Relaxed surfaces of SbTe2MgLi5 (P-3m1)

Miller indices refer to the conventional cell with roughly a = 4.6 Å, c = 22.6 Å. A slab's termination, or an adsorbate's site, needn't be the most stable one. Unless it was free, the lattice is the bulk crystal's, which may come from another functional.

A (0001) slab (10 Li, 2 Mg, 2 Sb and 4 Te atoms), relaxed in r2SCAN+rVV10 with the first 10 atoms held:
18
Lattice="4.6284 0 0 -2.3142 4.0083 0 0 0 35.0367" pbc="T T F"
Te 0 2.672 11.806
Li 0 0 12.726
Li 0 2.672 14.611
Te 0 0 15.529
Li 2.314 1.336 16.461
Li 0 0 18.314
Sb 2.314 1.336 19.321
Mg 0 2.672 20.262
Mg 2.314 1.336 22.226
Sb 0 2.672 23.167
Li 0 0 7.412
Te 2.314 1.336 8.041
Li 0 2.672 9.023
Li 2.314 1.336 10.857
Li 0 0 24.19
Li 0 2.672 26
Te 0 0 26.994
Li 2.314 1.336 27.619

A (10-12) slab (30 Li, 6 Mg, 6 Sb and 12 Te atoms), relaxed in r2SCAN+rVV10:
54
Lattice="4.6284 0 0 0 23.9819 0 0 0 23.8138" pbc="T T F"
Li 0 0.072 7.319
Li 0 15.858 7.418
Mg 2.314 19.993 7.415
Li 2.314 3.995 7.465
Li 0 7.955 7.468
Li 2.314 11.903 7.458
Sb 0 18.603 8.016
Sb 2.314 22.674 8.016
Te 0 2.686 8.126
Te 2.314 6.645 8.13
Te 0 10.603 8.136
Te 2.314 14.556 8.107
Li 2.314 17.182 9.038
Li 2.314 1.343 9.096
Li 0 5.322 9.116
Li 2.314 9.282 9.127
Li 0 13.244 9.123
Mg 0 21.425 9.107
Li 0 2.666 10.945
Li 2.314 14.562 10.947
Mg 0 18.609 10.906
Li 2.314 6.636 10.955
Li 0 10.6 10.964
Li 2.314 22.701 10.953
Te 2.314 1.35 11.902
Te 0 5.317 11.903
Te 2.314 9.285 11.911
Te 0 13.253 11.911
Sb 2.314 17.269 11.87
Sb 0 21.315 11.944
Li 2.314 4.003 12.85
Li 0 0.041 12.867
Li 0 7.967 12.859
Li 2.314 11.937 12.868
Li 0 15.884 12.861
Mg 2.314 19.975 12.908
Li 2.314 1.359 14.69
Li 0 5.321 14.687
Li 2.314 9.28 14.698
Li 0 13.26 14.717
Mg 2.314 17.16 14.706
Li 0 21.402 14.776
Te 0 0.046 15.706
Te 2.314 3.999 15.678
Te 0 7.958 15.684
Te 2.314 11.917 15.688
Sb 0 15.91 15.797
Sb 2.314 19.981 15.797
Li 2.314 6.648 16.346
Li 0 10.608 16.349
Li 0 2.699 16.356
Mg 0 18.592 16.399
Li 2.314 22.726 16.396
Li 2.314 14.53 16.495

A (10-13) slab (30 Li, 6 Mg, 6 Sb and 12 Te atoms), relaxed in r2SCAN+rVV10 with the first 22 atoms held:
54
Lattice="4.6284 0 0 2.3142 25.602 0 0 0 25.8208" pbc="T T F"
Te 4.628 11.144 10.835
Li 4.628 5.788 11.012
Sb 2.314 15.118 11.436
Li 2.314 20.658 11.357
Li 2.314 9.706 11.583
Li 4.628 24.555 11.916
Li 4.628 13.602 12.143
Sb 4.628 19.142 12.063
Li 4.628 2.871 12.487
Te 2.314 23.116 12.665
Mg 2.314 17.684 12.801
Li 2.314 6.786 13.057
Te 2.314 1.429 13.234
Li 4.628 21.666 13.406
Li 4.628 10.711 13.632
Te 4.628 5.346 13.804
Li 2.314 25.592 13.981
Mg 2.314 14.694 14.237
Te 2.314 9.261 14.374
Li 2.314 3.905 14.551
Li 4.628 18.775 14.895
Sb 4.628 13.236 14.975
Mg 2.314 18.531 7.407
Sb 4.628 17.035 7.801
Li 4.628 22.543 7.936
Sb 2.314 21.085 8.425
Li 4.628 0.783 8.649
Li 2.314 15.714 8.64
Te 4.628 25.002 9.127
Li 2.314 4.695 9.212
Mg 4.628 19.657 9.264
Te 4.628 3.312 9.685
Li 4.628 8.618 9.761
Li 2.314 23.528 9.88
Te 2.314 7.239 10.245
Li 2.314 12.517 10.438
Li 2.314 1.857 10.48
Mg 4.628 16.621 10.636
Li 4.628 7.782 15.155
Li 2.314 22.701 15.414
Li 2.314 11.801 15.452
Sb 2.314 17.239 15.698
Li 2.314 1.013 15.991
Mg 4.628 15.761 16.099
Te 4.628 21.235 16.215
Li 4.628 4.95 16.585
Li 2.314 19.868 16.709
Te 2.314 25.153 16.777
Li 2.314 8.54 17.07
Te 2.314 3.463 17.343
Li 4.628 23.774 17.253
Li 4.628 2.087 17.813
Te 4.628 7.395 17.912
Li 2.314 5.969 18.445
